Relaxed structures from a DFT study of the gas-phase ligand exchange Ru(C2H5)Cp(CO)2 + SiCl4 → RuCpCl(CO)2 + SiCl3CH2CH3

They can include metastable forms and fragments. Learned potentials proposed many of the starting structures.

A free molecule (2 C, 3 Cl, 5 H and 1 Si atoms, singlet), relaxed in ωB97X-D3(BJ):
11
pbc="F F F"
C -0.313 -1.41 0.237
H -0.257 -1.71 -0.82
H 0.653 -1.655 0.705
H -1.087 -2.027 0.721
C -0.635 0.082 0.375
H -1.609 0.326 -0.084
H -0.705 0.381 1.435
Si 0.619 1.183 -0.411
Cl 0.105 3.138 -0.181
Cl 0.774 0.793 -2.404
Cl 2.454 0.9 0.427
